Relaxed point defects in Ba4Nb2O9 (P63/m)

Each is one defect in a periodic cell, named by the atoms that it adds and removes. Nearby atoms may have rearranged, and its site needn't be the most stable one. Unless it was free, the lattice is the bulk crystal's, which may come from another functional.

Ba in place of one O atom (Ba25Nb12O53, charge +3, atomic moments summing to 0.7 μB), relaxed in r2SCAN:
90
Lattice="9.1342 5.2736 0 0 10.5472 0 0 0 16.5455" pbc="T T T"
Ba 9.082 5.342 0.04
Ba 6.111 10.738 0.027
Ba 3.135 8.642 0.705
O 3.719 3.168 1.521
O 1.227 5.804 1.709
O 6.401 8.725 1.678
O 7.322 5.954 1.836
O 4.384 6.575 1.766
O 0.726 8.703 1.847
O 7.547 11.928 1.805
O 1.346 1.295 1.988
Ba 6.178 3.592 2.242
Ba 9.045 8.832 2.187
O 4.001 10.727 2.178
Nb 3.057 1.799 2.636
Nb 0.109 7.047 2.611
Nb 6.01 7.12 2.601
O 1.986 2.858 4.137
Ba 3.127 5.304 4.135
O 5.84 5.536 4.136
Ba 8.835 5.465 4.136
O 1.494 7.262 4.137
O 7.502 7.718 4.135
O 4.932 8.045 4.136
Ba 2.816 9.266 4.135
Ba 6.208 10.588 4.136
O 8.827 10.741 4.136
O 4.562 12.853 4.137
O 8.082 13.405 4.136
Nb 3.058 1.798 5.637
Nb 0.108 7.047 5.662
Nb 6.01 7.12 5.671
Ba 6.178 3.593 6.031
Ba 9.046 8.832 6.084
O 4.001 10.725 6.093
O 1.347 1.294 6.284
O 7.324 5.954 6.434
O 0.725 8.703 6.426
O 4.386 6.573 6.507
O 7.545 11.928 6.466
O 1.225 5.804 6.565
O 6.402 8.725 6.594
O 3.721 3.165 6.755
Ba 3.134 8.641 7.566
Ba 9.082 5.343 8.233
Ba 6.111 10.738 8.246
Ba 3.06 5.1 8.308
O 2.654 7.219 9.935
O 4.622 9.255 9.901
O 1.896 9.962 9.91
O 7.849 9.972 10.027
O 7.735 14.56 10.023
O 1.625 4.069 10.129
O 4.863 4.754 10.102
O 8.768 7.15 10.056
O 5.663 12.435 10.101
Ba 3.024 1.813 10.52
Ba 6.115 7.071 10.469
Ba 9.131 12.31 10.478
Nb 6.104 3.559 10.908
Nb 3.053 8.819 10.927
Nb 9.103 8.823 10.907
O 1.175 2.534 12.409
O 4.612 3.031 12.409
O 0.215 5.101 12.409
O 6.404 5.095 12.409
Ba 3.045 5.268 12.409
Ba 9.095 5.322 12.409
O 4.268 7.847 12.409
O 1.592 8.269 12.409
O 7.647 8.28 12.41
O 3.301 10.363 12.408
Ba 6.135 10.623 12.409
O 7.307 13.098 12.408
Nb 6.104 3.56 13.909
Nb 3.054 8.819 13.89
Nb 9.104 8.823 13.912
Ba 3.025 1.813 14.297
Ba 6.115 7.071 14.349
Ba 9.132 12.31 14.339
O 1.626 4.069 14.689
O 4.864 4.755 14.717
O 5.665 12.435 14.717
O 8.768 7.15 14.762
O 7.85 9.972 14.793
O 7.736 14.561 14.793
O 2.655 7.219 14.883
O 4.623 9.255 14.915
O 1.896 9.962 14.908
Ba 3.06 5.101 16.51

Ba in place of one O atom (Ba25Nb12O53, charge +1, atomic moments summing to 0.9 μB), loosely relaxed in r2SCAN:
90
Lattice="9.1342 5.2736 0 0 10.5472 0 0 0 16.5455" pbc="T T T"
Ba 9.058 5.349 0.04
Ba 6.136 10.682 0.037
Ba 3.059 8.734 0.601
O 1.177 5.831 1.645
O 4.382 6.73 1.741
O 6.556 8.712 1.676
O 3.561 3.392 1.804
O 7.278 5.897 1.819
O 0.676 8.697 1.826
O 7.513 11.937 1.813
O 1.355 1.169 2.014
O 4.073 10.745 2.127
Ba 0.022 3.524 2.223
Ba 6.113 3.57 2.26
Nb 0.084 7.048 2.607
Nb 6.043 7.139 2.595
Nb 3.045 12.298 2.706
O 1.9 2.9 4.136
Ba 3.113 5.232 4.136
Ba 8.877 5.409 4.136
O 5.802 5.567 4.136
O 1.462 7.266 4.138
O 7.573 7.652 4.135
O 5.052 8.119 4.137
Ba 2.897 9.202 4.133
Ba 6.231 10.625 4.136
O 8.839 10.733 4.136
O 4.641 12.865 4.136
O 8.048 13.391 4.136
Nb 3.046 12.296 5.565
Nb 0.083 7.048 5.668
Nb 6.043 7.138 5.677
Ba 0.023 3.523 6.048
Ba 6.112 3.571 6.013
O 4.073 10.743 6.143
O 1.355 1.166 6.255
O 3.559 3.39 6.469
O 7.28 5.896 6.451
O 4.384 6.727 6.533
O 0.672 8.696 6.451
O 7.51 11.936 6.458
O 1.174 5.83 6.63
O 6.557 8.71 6.597
Ba 3.058 8.733 7.668
Ba 9.057 5.35 8.233
Ba 6.136 10.681 8.236
Ba 3.087 5.129 8.275
O 4.622 9.287 9.929
O 1.857 9.948 9.932
O 2.668 7.193 9.964
O 7.737 14.545 10.032
O 1.631 4.036 10.091
O 4.87 4.745 10.096
O 8.75 7.149 10.063
O 7.862 9.978 10.053
O 5.656 12.44 10.063
Ba 3.025 1.769 10.506
Ba 0.027 7.041 10.464
Ba 6.086 7.087 10.462
Nb 6.103 3.545 10.906
Nb 9.118 8.817 10.907
Nb 3.046 8.81 11.016
O 1.183 2.527 12.41
O 4.612 3.021 12.409
O 0.254 5.087 12.41
O 6.407 5.08 12.409
Ba 3.057 5.255 12.409
Ba 9.09 5.314 12.409
O 4.337 7.776 12.408
O 1.488 8.243 12.409
O 7.653 8.281 12.41
O 3.319 10.448 12.408
Ba 6.129 10.606 12.41
O 7.287 13.069 12.408
Nb 3.047 8.81 13.801
Nb 6.104 3.545 13.911
Nb 9.118 8.817 13.913
Ba 3.026 1.769 14.312
Ba 0.028 7.041 14.354
Ba 6.086 7.087 14.356
O 1.632 4.036 14.728
O 4.871 4.745 14.723
O 8.75 7.148 14.756
O 7.863 9.977 14.768
O 5.657 12.439 14.753
O 7.738 14.545 14.785
O 2.67 7.193 14.853
O 4.623 9.288 14.886
O 1.858 9.947 14.885
Ba 3.088 5.131 16.544

Nb in place of one O atom (Ba24Nb13O53, charge +1), loosely relaxed in r2SCAN:
90
Lattice="9.1342 5.2736 0 0 10.5472 0 0 0 16.5455" pbc="T T T"
Ba 3.112 4.668 0.12
Ba 5.766 10.863 0.141
Ba 2.959 8.397 0.871
O 4.086 12.865 1.164
O 6.364 8.695 1.581
O 1.481 6.157 1.739
O 4.442 6.393 1.7
O 0.395 8.801 1.675
O 1.32 1.712 1.765
O 7.291 5.935 1.786
O 7.653 11.76 1.813
Ba 8.985 9.009 2.069
Ba 6.069 3.526 2.3
Nb 6.013 7.108 2.556
Nb 0.088 7.18 2.592
O 4.082 10.378 2.628
Nb 2.97 12.156 2.801
Ba 8.937 5.444 3.922
O 7.51 7.832 4.013
O 5.862 5.543 4.1
O 0.19 5.696 4.092
Ba 3.078 5.685 4.118
O 4.841 7.969 4.146
O 1.701 8.163 4.198
Nb 3.043 9.739 4.232
Ba 6.318 10.507 4.171
O 4.626 12.876 4.205
O 8.112 13.344 4.163
O 2.048 2.807 4.251
Nb 6.078 7.074 5.625
Nb 0.17 7.161 5.697
Nb 3.092 12.215 5.664
O 4.13 10.379 5.786
Ba 9.076 8.927 5.998
Ba 6.239 14.136 6.047
O 7.556 6.033 6.242
O 1.57 6.062 6.443
O 7.739 11.682 6.43
O 4.633 6.267 6.609
O 6.43 8.684 6.551
O 0.449 8.643 6.81
O 1.659 2.101 6.959
O 4.376 12.84 7.174
Ba 3.061 8.263 7.449
Ba 3.083 4.502 8.081
Ba 5.877 10.805 8.123
Ba 0.079 0.308 8.184
O 4.484 9.261 9.82
O 2.587 7.197 9.909
O 7.61 14.661 9.905
O 4.725 4.703 10.049
O 7.79 10.02 9.988
O 1.548 4.081 10.094
O 8.632 7.181 10.117
O 1.707 9.958 10.083
O 5.69 12.403 10.164
Ba 6.007 7.067 10.424
Ba 9.051 12.374 10.376
Ba 2.989 1.784 10.506
Nb 6.05 3.588 10.859
Nb 2.971 8.794 10.915
Nb 9.014 8.875 10.897
O 1.117 2.59 12.413
O 4.537 3.039 12.392
O 0.132 5.143 12.42
O 6.289 5.133 12.368
Ba 2.942 5.263 12.355
Ba 9.034 5.342 12.385
O 4.181 7.835 12.411
O 1.525 8.224 12.425
O 7.542 8.362 12.402
O 3.286 10.351 12.405
Ba 6.083 10.678 12.392
O 7.284 13.197 12.369
Nb 6.039 3.599 13.875
Nb 2.954 8.791 13.917
Nb 9.003 8.885 13.921
Ba 2.982 1.8 14.267
Ba 5.994 7.103 14.369
Ba 9.036 12.352 14.381
O 5.692 12.433 14.633
O 4.755 4.738 14.727
O 8.615 7.183 14.679
O 1.523 4.061 14.776
O 1.732 9.982 14.769
O 7.64 14.647 14.779
O 7.772 10.006 14.856
O 2.576 7.218 14.961
O 4.489 9.282 14.973
Ba 9.082 5.509 16.536

Nb in place of one O atom (Ba24Nb13O53, charge +3), loosely relaxed in r2SCAN:
90
Lattice="9.1342 5.2736 0 0 10.5472 0 0 0 16.5455" pbc="T T T"
Ba 3.153 4.843 0.003
Ba 5.923 10.79 0.08
Ba 2.957 8.366 0.807
O 4.066 2.724 1.373
O 1.496 6.077 1.703
O 4.511 6.418 1.727
O 6.362 8.729 1.676
O 0.392 8.783 1.7
O 1.323 1.628 1.761
O 7.404 6.003 1.866
O 7.705 11.705 1.852
Ba 8.979 9.008 2.055
O 3.741 10.471 2.236
Ba 6.318 14.135 2.241
Nb 2.974 1.774 2.632
Nb 0.203 7.141 2.621
Nb 6.07 7.1 2.604
O 2.233 2.942 4.128
O 0.143 5.515 4.139
O 5.828 5.581 4.146
Ba 3.094 5.697 4.142
O 1.478 7.791 4.136
O 7.422 7.821 4.13
O 4.629 8.094 4.141
Nb 3.705 9.926 4.128
Ba 0.025 10.538 4.131
O 4.649 12.276 4.119
O 7.988 13.284 4.142
Ba 6.673 10.67 4.151
Nb 2.987 1.781 5.623
Nb 0.209 7.147 5.656
Nb 6.073 7.108 5.671
O 3.761 10.484 6.02
Ba 6.347 14.155 6.067
Ba 8.993 9.002 6.205
O 7.422 6.027 6.408
O 7.716 11.71 6.436
O 1.346 1.633 6.512
O 1.507 6.084 6.568
O 4.526 6.431 6.569
O 6.373 8.748 6.578
O 0.397 8.79 6.575
O 4.071 2.762 6.859
Ba 2.965 8.38 7.463
Ba 5.938 10.783 8.201
Ba 3.148 4.847 8.271
Ba 9.081 5.449 8.319
O 2.655 7.156 9.915
O 4.543 9.275 9.885
O 1.773 9.907 9.982
O 7.797 9.967 9.952
O 7.655 14.53 9.95
O 1.545 4.057 10.075
O 4.814 4.766 10.131
O 5.593 12.427 10.113
O 8.68 7.141 10.158
Ba 9.094 12.31 10.438
Ba 6.041 7.09 10.47
Ba 2.952 1.776 10.555
Nb 6.061 3.552 10.906
Nb 3 8.773 10.913
Nb 9.028 8.854 10.91
O 1.139 2.572 12.413
O 4.551 3.02 12.407
O 0.144 5.111 12.414
O 6.377 5.08 12.404
Ba 2.981 5.268 12.411
Ba 9.066 5.303 12.413
O 4.227 7.838 12.409
O 1.556 8.196 12.409
O 7.563 8.354 12.414
O 3.242 10.336 12.411
Ba 6.052 10.638 12.41
O 7.265 13.108 12.4
Nb 6.06 3.552 13.901
Nb 2.999 8.774 13.906
Nb 9.028 8.854 13.92
Ba 2.955 1.775 14.272
Ba 6.04 7.091 14.349
Ba 9.091 12.309 14.379
O 4.817 4.764 14.684
O 8.68 7.14 14.669
O 5.606 12.424 14.693
O 1.548 4.053 14.752
O 1.772 9.906 14.84
O 7.661 14.535 14.842
O 2.655 7.154 14.901
O 4.543 9.276 14.932
O 7.8 9.966 14.881
Ba 9.067 5.437 16.502

Nb in place of one O atom (Ba24Nb13O53, charge +5), loosely relaxed in r2SCAN:
90
Lattice="9.1342 5.2736 0 0 10.5472 0 0 0 16.5455" pbc="T T T"
Ba 2.832 8.447 0.68
O 3.863 2.851 1.441
O 0.335 8.829 1.708
O 7.344 6.018 1.792
O 1.439 6.145 1.772
O 4.467 6.627 1.766
O 6.54 8.842 1.801
O 7.596 11.8 1.798
O 1.328 1.417 1.994
Ba 6.195 3.634 2.141
Ba 9.13 8.961 2.153
O 3.706 10.357 2.42
Nb 0.038 7.184 2.548
Nb 6.103 7.168 2.572
Nb 3.028 12.26 2.713
Ba 8.976 5.45 4.146
O 0.131 5.744 4.138
Ba 3.067 5.675 4.113
O 5.805 5.721 4.12
O 1.848 8.267 4.101
O 4.858 8.36 4.136
Nb 3.286 9.455 4.136
Ba 6.46 10.613 4.13
O 8.124 13.386 4.131
O 2.162 2.897 4.174
O 7.53 7.783 4.156
O 4.664 12.642 4.155
Nb 3.021 12.226 5.615
Nb 0.042 7.167 5.713
Nb 6.101 7.16 5.698
O 3.679 10.316 5.878
Ba 6.17 3.613 6.036
O 1.322 1.429 6.343
Ba 9.095 8.968 6.273
O 7.327 5.993 6.478
O 1.438 6.131 6.506
O 4.453 6.584 6.466
O 0.374 8.824 6.521
O 6.498 8.821 6.511
O 7.599 11.801 6.477
O 3.947 2.693 6.939
Ba 2.841 8.4 7.592
Ba 3.16 4.928 8.292
Ba 5.943 10.703 8.296
Ba 9.046 5.411 8.351
O 1.556 3.963 9.945
O 2.628 7.112 9.945
O 4.553 9.192 9.884
O 1.827 9.868 9.917
O 7.832 9.951 9.899
O 7.683 14.551 10.034
O 4.815 4.707 10.124
O 8.677 7.114 10.131
O 5.664 12.388 10.15
Ba 2.994 1.759 10.531
Ba 6.057 7.042 10.49
Ba 9.07 12.299 10.464
Nb 6.072 3.528 10.942
Nb 3.005 8.738 10.932
Nb 9.057 8.829 10.854
O 0.19 5.081 12.349
O 1.171 2.573 12.366
O 4.576 2.992 12.427
O 6.366 5.057 12.43
Ba 3.004 5.235 12.397
Ba 9.069 5.298 12.385
O 4.229 7.796 12.405
O 1.551 8.205 12.41
O 7.591 8.326 12.365
O 3.249 10.301 12.406
Ba 6.075 10.606 12.409
O 7.279 13.085 12.444
Nb 6.076 3.529 13.937
Nb 3.01 8.756 13.882
Nb 9.064 8.827 13.854
Ba 2.977 1.771 14.259
Ba 6.067 7.05 14.302
Ba 9.092 12.298 14.331
O 8.709 7.122 14.614
O 1.558 4.027 14.743
O 4.833 4.738 14.73
O 5.603 12.413 14.742
O 7.813 9.957 14.78
O 2.627 7.138 14.877
O 4.568 9.197 14.917
O 1.843 9.886 14.91
O 7.677 14.521 14.873
Ba 3.104 4.968 16.49
Ba 9.065 5.472 16.458
Ba 6.025 10.646 16.485

Nb in place of one O atom (Ba24Nb13O53, charge -1, atomic moments summing to 1.7 μB), loosely relaxed in r2SCAN:
90
Lattice="9.1342 5.2736 0 0 10.5472 0 0 0 16.5455" pbc="T T T"
Ba 3.091 5.297 0.001
O 1.451 1.442 1.57
O 0.573 8.717 1.649
O 4.321 11.21 1.638
O 7.62 11.905 1.62
O 3.546 3.486 1.781
O 1.292 5.824 1.789
O 4.537 6.457 1.946
O 6.481 8.695 1.902
O 7.416 5.886 1.964
Ba 3.195 8.82 2.046
Ba 9.131 8.837 2.216
Ba 6.128 14.07 2.208
Nb 3.062 1.791 2.504
Nb 0.098 7.111 2.536
Nb 6.145 7.043 2.806
O 2.804 10.785 3.921
O 1.913 2.804 4.034
O 1.533 7.612 4.031
O 7.977 13.349 3.992
Ba 3.124 5.329 4.093
Ba 0.069 10.572 4.1
O 8.871 10.824 4.103
O 4.586 12.86 4.096
O 4.933 8.099 4.222
Ba 6.122 10.575 4.185
O 5.924 5.523 4.348
O 7.632 7.595 4.272
Nb 3.126 12.31 5.522
Nb 9.074 12.34 5.557
Nb 6.129 7.145 5.821
Ba 2.966 8.776 5.935
Ba 0.239 3.593 5.982
Ba 6.16 3.675 6.182
O 1.487 1.152 6.275
O 0.259 8.807 6.276
O 4.302 11.043 6.298
O 1.287 6.047 6.447
O 7.456 11.911 6.441
O 3.454 3.383 6.494
O 4.444 6.66 6.545
O 6.64 8.89 6.533
O 7.363 6.051 6.904
Ba 2.99 5.282 8.316
Nb 7.661 7.843 8.339
Ba 0.266 10.413 8.319
Ba 5.88 10.682 8.297
O 7.936 9.766 9.503
O 4.885 4.463 9.949
O 7.832 14.363 10.018
O 2.677 7.239 10.096
O 1.618 4.134 10.179
O 4.626 9.42 10.299
O 1.811 10.13 10.333
O 5.794 12.277 10.277
Ba 0.021 6.769 10.505
Ba 3.081 1.904 10.572
Ba 5.798 6.972 10.553
Nb 9.031 8.555 10.656
Nb 6.209 14.026 10.916
Nb 2.981 8.854 11.097
O 7.643 8.18 12.142
O 1.176 2.431 12.342
O 6.366 4.989 12.354
Ba 6.055 10.53 12.408
O 4.553 2.977 12.491
O 0.164 5.145 12.508
Ba 2.935 5.255 12.493
O 1.514 8.24 12.487
O 7.259 13.013 12.503
Ba 9.123 15.742 12.482
O 4.189 7.764 12.605
O 3.348 10.276 12.714
Nb 0.021 3.507 13.731
Nb 5.983 3.474 13.936
Nb 2.994 8.687 14.122
Ba 6.174 7.038 14.29
Ba 8.976 12.247 14.436
Ba 2.928 1.702 14.459
O 8.785 7.055 14.574
O 7.684 9.689 14.616
O 1.562 3.999 14.748
O 4.82 4.766 14.72
O 2.388 7.009 14.781
O 5.593 12.39 14.847
O 7.618 14.55 14.793
O 1.765 9.89 14.934
O 4.518 8.908 15.238
Ba 9.017 5.336 16.524
Ba 6.162 10.484 16.536

Nb in place of one O atom (Ba24Nb13O53, charge -3), loosely relaxed in r2SCAN:
90
Lattice="9.1342 5.2736 0 0 10.5472 0 0 0 16.5455" pbc="T T T"
O 1.385 1.396 1.639
O 4.207 11.104 1.633
O 3.551 3.408 1.69
O 7.26 5.856 1.718
O 0.423 8.678 1.735
O 1.234 5.823 1.805
O 4.385 6.525 1.831
O 6.378 8.69 1.826
O 7.508 11.827 1.772
Ba 3.064 8.786 2.164
Ba 9.045 8.796 2.153
Ba 6.112 14.049 2.189
Nb 3.035 1.77 2.51
Nb 0.011 7.037 2.621
Nb 6.052 6.99 2.654
O 1.907 2.772 3.994
O 2.795 10.73 3.968
O 4.571 12.779 4.048
Ba 3.048 5.295 4.133
O 5.755 5.451 4.106
O 7.554 7.519 4.064
O 1.474 7.613 4.107
Ba 0.013 10.525 4.137
O 8.832 10.8 4.108
O 7.94 13.36 4.108
O 4.87 8.012 4.202
Ba 6.09 10.492 4.171
Nb 3.086 12.222 5.516
Nb 9.096 12.333 5.633
Nb 6.119 7.025 5.683
Ba 0.178 3.497 5.889
Ba 6.055 3.537 6.09
Ba 2.982 8.713 6.123
O 1.446 1.062 6.225
O 7.415 5.763 6.273
O 3.397 3.344 6.408
O 1.309 5.951 6.396
O 6.619 8.701 6.419
O 4.308 11.03 6.375
O 7.455 11.837 6.449
O 0.33 8.703 6.508
O 4.508 6.495 6.552
Ba 0.002 0.212 8.276
Ba 6.058 10.517 8.273
Ba 2.849 5.087 8.37
Nb 8.399 8.21 8.96
O 7.955 9.987 9.95
O 4.89 4.594 9.952
O 2.689 7.201 9.988
O 4.658 9.387 10.149
O 1.765 9.984 10.094
O 5.763 12.359 10.096
O 7.779 14.552 10.108
Ba 3.006 1.814 10.498
Ba 0.03 6.95 10.512
O 1.848 4.196 10.579
Ba 5.973 7 10.592
Nb 3.014 8.828 10.927
Nb 6.124 14.056 10.89
Nb 0.087 3.434 11.17
O 4.612 2.982 12.437
O 6.324 5.046 12.418
O 1.566 8.256 12.432
Ba 6.098 10.574 12.363
O 7.289 13.057 12.448
Ba 9.099 15.719 12.415
O 1.166 2.226 12.526
Ba 3.05 5.331 12.514
O 4.197 7.816 12.478
O 7.553 8.254 12.506
O 3.325 10.357 12.474
O 0.124 5.266 12.577
Nb 6.048 3.512 13.912
Nb 3.042 8.792 13.945
Nb 9.125 8.828 13.894
Ba 6.12 7.035 14.373
Ba 3.011 12.28 14.361
Ba 9.087 12.317 14.41
O 1.706 4.008 14.664
O 7.691 14.588 14.746
O 4.857 4.709 14.804
O 2.591 7.16 14.831
O 4.666 9.233 14.842
O 1.776 9.969 14.769
O 5.68 12.408 14.792
O 8.676 7.224 14.902
O 7.989 9.972 14.96
Ba 3.008 5.26 16.525
Ba 9.108 5.283 16.509
Ba 6.094 10.541 16.534

Nb in place of one O atom (Ba24Nb13O53, charge +2, atomic moments summing to 0.8 μB), loosely relaxed in r2SCAN:
90
Lattice="9.1342 5.2736 0 0 10.5472 0 0 0 16.5455" pbc="T T T"
Ba 3.108 4.849 0.022
Ba 5.878 10.801 0.023
Ba 2.937 8.451 0.826
O 3.992 2.566 1.297
O 1.476 6.201 1.728
O 4.462 6.487 1.704
O 6.394 8.807 1.689
O 7.626 11.845 1.747
O 7.327 6.039 1.793
O 0.457 8.859 1.814
O 1.334 1.542 1.86
Ba 9.04 8.947 2.089
Ba 6.1 3.621 2.272
Nb 0.051 7.173 2.583
Nb 6.025 7.169 2.583
O 3.873 10.374 2.57
Nb 3.017 12.209 2.785
Ba 8.97 5.454 3.96
O 0.178 5.697 4.045
O 5.853 5.594 4.083
Ba 3.084 5.714 4.127
O 7.513 7.854 4.064
Ba 6.336 10.529 4.119
O 4.603 12.876 4.132
O 4.823 8.049 4.179
O 8.155 13.358 4.172
O 2.031 2.764 4.256
Nb 3.09 9.675 4.327
O 1.763 8.169 4.471
Nb 0.157 7.135 5.731
Nb 6.072 7.085 5.659
Nb 3.072 12.193 5.7
O 4.207 10.4 5.803
Ba 9.058 8.936 6.044
Ba 6.258 14.127 6.04
O 7.521 6 6.259
O 7.692 11.603 6.338
O 1.522 5.992 6.455
O 4.592 6.287 6.589
O 6.445 8.653 6.623
O 1.653 2.062 6.964
O 0.306 8.524 6.974
O 4.369 12.851 7.12
Ba 3 8.258 7.491
Ba 3.092 4.509 8.088
Ba 5.88 10.796 8.116
Ba 0.054 0.286 8.204
O 4.476 9.264 9.818
O 2.594 7.173 9.922
O 7.61 14.657 9.904
O 4.731 4.716 10.035
O 7.788 10.008 9.967
O 1.552 4.066 10.077
O 8.643 7.168 10.118
O 1.702 9.926 10.069
O 5.668 12.406 10.133
Ba 9.047 12.379 10.334
Ba 6.013 7.067 10.391
Ba 2.974 1.763 10.496
Nb 6.043 3.582 10.841
Nb 2.975 8.78 10.917
Nb 9.016 8.873 10.879
Ba 2.95 5.26 12.304
Ba 6.079 10.666 12.347
O 7.278 13.171 12.346
O 1.118 2.577 12.405
O 4.538 3.035 12.37
O 0.137 5.125 12.396
O 6.303 5.116 12.351
Ba 9.033 5.328 12.351
O 4.192 7.83 12.395
O 1.531 8.22 12.435
O 7.551 8.35 12.389
O 3.269 10.338 12.41
Nb 6.044 3.577 13.847
Nb 2.972 8.781 13.914
Nb 9.012 8.86 13.898
Ba 2.965 1.807 14.24
Ba 6.016 7.081 14.307
Ba 9.055 12.327 14.317
O 5.655 12.421 14.616
O 4.787 4.739 14.697
O 8.645 7.165 14.682
O 1.522 4.054 14.759
O 7.777 9.989 14.842
O 7.654 14.6 14.761
O 2.593 7.191 14.941
O 1.798 9.961 14.853
O 4.531 9.235 14.952
Ba 9.046 5.441 16.506

Nb in place of one O atom (Ba24Nb13O53, charge +4, atomic moments summing to 0.9 μB), loosely relaxed in r2SCAN:
90
Lattice="9.1342 5.2736 0 0 10.5472 0 0 0 16.5455" pbc="T T T"
Ba 2.868 8.489 0.75
O 3.926 2.805 1.408
O 4.504 6.592 1.674
O 0.363 8.803 1.704
O 6.569 8.816 1.736
O 1.449 6.124 1.786
O 7.597 11.809 1.813
O 1.387 1.377 1.911
O 7.379 6.013 1.85
Ba 0.022 3.639 2.18
Ba 6.195 3.652 2.205
O 3.9 10.395 2.453
Nb 0.049 7.168 2.568
Nb 6.084 7.184 2.558
Nb 3.074 12.211 2.696
Ba 8.997 5.465 4.125
O 0.103 5.71 4.138
Ba 3.077 5.668 4.114
O 5.804 5.688 4.106
O 7.547 7.816 4.137
O 4.853 8.231 4.084
Ba 6.387 10.577 4.108
O 8.137 13.394 4.14
O 2.113 2.828 4.152
O 1.803 8.138 4.162
Nb 3.178 9.453 4.167
O 4.648 12.72 4.174
Nb 3.051 12.217 5.635
Nb 0.055 7.158 5.71
Nb 6.067 7.17 5.662
O 3.765 10.358 5.913
Ba 6.182 3.637 6.025
Ba 9.079 8.939 6.173
O 1.35 1.451 6.399
O 7.354 6.021 6.411
O 1.435 6.096 6.502
O 4.472 6.539 6.5
O 6.47 8.816 6.503
O 7.6 11.8 6.461
O 0.386 8.79 6.576
O 4.003 2.675 6.975
Ba 2.874 8.405 7.553
Ba 5.92 10.729 8.243
Ba 3.136 4.895 8.255
Ba 9.034 5.436 8.316
O 2.63 7.127 9.939
O 4.542 9.227 9.894
O 1.795 9.877 9.941
O 7.813 9.964 9.912
O 1.552 3.988 9.986
O 7.67 14.559 10.012
O 4.803 4.72 10.108
O 8.664 7.127 10.134
O 5.652 12.396 10.142
Ba 9.068 12.313 10.45
Ba 2.983 1.76 10.533
Ba 6.036 7.056 10.486
Nb 6.061 3.54 10.924
Nb 2.993 8.751 10.929
Nb 9.041 8.842 10.864
O 1.148 2.57 12.378
O 4.565 3.004 12.414
O 0.178 5.095 12.358
O 6.355 5.07 12.417
Ba 2.994 5.233 12.392
Ba 9.057 5.308 12.385
O 4.214 7.802 12.414
O 1.549 8.209 12.423
O 7.578 8.335 12.377
O 3.24 10.31 12.414
Ba 6.068 10.623 12.407
O 7.273 13.099 12.425
Nb 6.066 3.538 13.92
Nb 3.005 8.767 13.909
Nb 9.05 8.841 13.869
Ba 2.97 1.78 14.265
Ba 6.049 7.059 14.321
Ba 9.092 12.309 14.342
O 8.695 7.14 14.64
O 1.554 4.049 14.734
O 4.817 4.738 14.72
O 5.61 12.411 14.712
O 7.803 9.975 14.792
O 7.671 14.535 14.847
O 2.628 7.16 14.915
O 4.571 9.227 14.917
O 1.837 9.907 14.918
Ba 3.103 4.951 16.529
Ba 9.04 5.461 16.487
Ba 5.998 10.694 16.537

Nb in place of one O atom (Ba24Nb13O53, charge -2, atomic moments summing to 0.9 μB), loosely relaxed in r2SCAN:
90
Lattice="9.1342 5.2736 0 0 10.5472 0 0 0 16.5455" pbc="T T T"
O 1.479 1.418 1.509
O 7.669 11.978 1.488
O 0.662 8.702 1.606
O 3.56 3.469 1.73
O 4.365 11.203 1.664
O 1.304 5.777 1.8
O 7.41 5.901 1.96
O 4.548 6.412 2.013
O 6.443 8.701 1.986
Ba 3.256 8.796 2.08
Ba 9.103 8.799 2.149
Ba 6.122 3.547 2.217
Nb 3.07 1.789 2.472
Nb 0.115 7.111 2.485
Nb 6.163 7.023 2.915
O 2.832 10.773 3.902
O 7.995 13.369 3.901
O 1.925 2.774 3.967
O 1.532 7.625 4.018
Ba 0.111 10.544 4.02
Ba 3.125 5.309 4.088
O 8.818 10.863 4.054
O 4.586 12.869 4.1
Ba 6.078 10.604 4.184
O 7.716 7.544 4.27
O 4.889 8.112 4.292
O 5.958 5.485 4.416
Nb 3.106 12.264 5.496
Nb 8.999 12.386 5.51
Ba 0.246 3.611 5.833
Nb 6.117 7.218 5.849
Ba 2.938 8.685 5.987
O 1.454 1.108 6.202
O 0.145 8.867 6.227
Ba 6.082 3.785 6.333
O 4.255 11 6.318
O 1.239 6.139 6.42
O 7.367 11.988 6.382
O 3.403 3.356 6.46
O 6.734 8.937 6.519
O 4.514 6.557 6.677
O 7.326 6.428 7.394
Ba 2.801 5.16 8.334
Ba 0.275 10.429 8.31
Ba 5.876 10.675 8.281
Nb 7.992 8.121 8.509
O 8.069 9.905 9.456
O 4.898 4.386 9.797
O 7.809 14.376 9.994
O 2.698 7.207 10.063
O 4.631 9.408 10.265
O 1.801 10.06 10.3
O 5.814 12.236 10.279
O 1.695 4.139 10.412
Ba 0.019 6.809 10.548
Ba 5.793 6.919 10.452
Ba 3.054 1.841 10.592
Nb 9.067 8.574 10.834
Nb 6.175 14.012 10.874
Nb 3.004 8.812 11.069
O 7.545 8.17 12.209
O 6.323 4.973 12.299
O 1.189 2.275 12.417
O 4.552 2.966 12.449
Ba 6.059 10.507 12.432
O 0.083 5.185 12.519
Ba 2.947 5.268 12.516
O 1.529 8.223 12.476
O 7.26 13.016 12.488
Ba 9.097 15.711 12.458
O 4.191 7.755 12.57
O 3.348 10.272 12.68
Nb 0.006 3.487 13.694
Nb 5.98 13.988 13.903
Nb 2.989 8.701 14.089
Ba 6.17 7.019 14.251
Ba 2.897 1.709 14.452
Ba 8.969 12.209 14.459
O 8.753 7.064 14.625
O 1.571 4.024 14.7
O 4.815 4.731 14.7
O 7.722 9.694 14.684
O 2.396 7.028 14.783
O 5.59 12.36 14.816
O 7.607 14.545 14.758
O 1.76 9.896 14.909
O 4.533 8.926 15.181
Ba 3.105 5.31 16.533
Ba 8.995 5.303 16.506
Ba 6.161 10.454 16.54
